Relaxed crystal structures

Ba3Si6O12N2 (P-3), relaxed in r2SCAN:
{"group": "P-3", "cell": {"a": 7.521, "c": 6.487}, "sites": [["Ba", "1a", 0, 0, 0], ["Ba", "2d", "1/3", "2/3", 0.102], ["Si", "6g", 0.1713, 0.4068, 0.6103], ["O", "6g", 0.0154, 0.3178, 0.4101], ["O", "6g", 0.0615, 0.3607, 0.8284], ["N", "2d", "1/3", "2/3", 0.5648]]}

BaSi2O2N2 (Cmc21), relaxed in r2SCAN:
{"group": "Cmc2_1", "cell": {"a": 14.407, "b": 5.334, "c": 4.834}, "sites": [["Ba", "4a", 0, 0.7442, 0.25], ["Si", "8b", 0.1999, 0.1614, 0.3031], ["O", "8b", 0.0932, 0.2382, 0.2486], ["N", "8b", 0.2207, 0.1323, 0.6572]]}

BaMgSiO4 (P63), relaxed in r2SCAN:
{"group": "P6_3", "cell": {"a": 5.24, "c": 8.896}, "sites": [["Ba", "2a", 0, 0, 0.25], ["Mg", "2b", "1/3", "2/3", 0.0491], ["Si", "2b", "1/3", "2/3", 0.4458], ["O", "2b", "1/3", "2/3", 0.2628], ["O", "6c", 0.3649, 0.3237, 0.0005]]}

BaSi2O5 (Pmn21), relaxed in r2SCAN:
{"group": "Pmn2_1", "cell": {"a": 7.685, "b": 6.831, "c": 4.621}, "sites": [["Ba", "2a", 0.5, 0.4104, 0.76], ["Si", "4b", 0.2017, 0.1326, 0.3441], ["O", "2a", 0, 0.175, 0.4418], ["O", "4b", 0.287, 0.3265, 0.2237], ["O", "4b", 0.3055, 0.0601, 0.6344]]}

BaSrSi2O6 (P21), relaxed in r2SCAN:
{"group": "P2_1", "cell": {"a": 4.505, "b": 5.477, "c": 12.303, "beta": 90.21}, "sites": [["Sr", "2a", 0.7783, 0.82, 0.8957], ["Ba", "2a", 0.2746, 0.6878, 0.6147], ["Si", "2a", 0.3254, 0.3108, 0.8336], ["Si", "2a", 0.8251, 0.1959, 0.6862], ["O", "2a", 0.2525, 0.1168, 0.9266], ["O", "2a", 0.2583, 0.5936, 0.8551], ["O", "2a", 0.685, 0.293, 0.8033], ["O", "2a", 0.7506, 0.3664, 0.5841], ["O", "2a", 0.7637, 0.9082, 0.6768], ["O", "2a", 0.1851, 0.2273, 0.713]]}
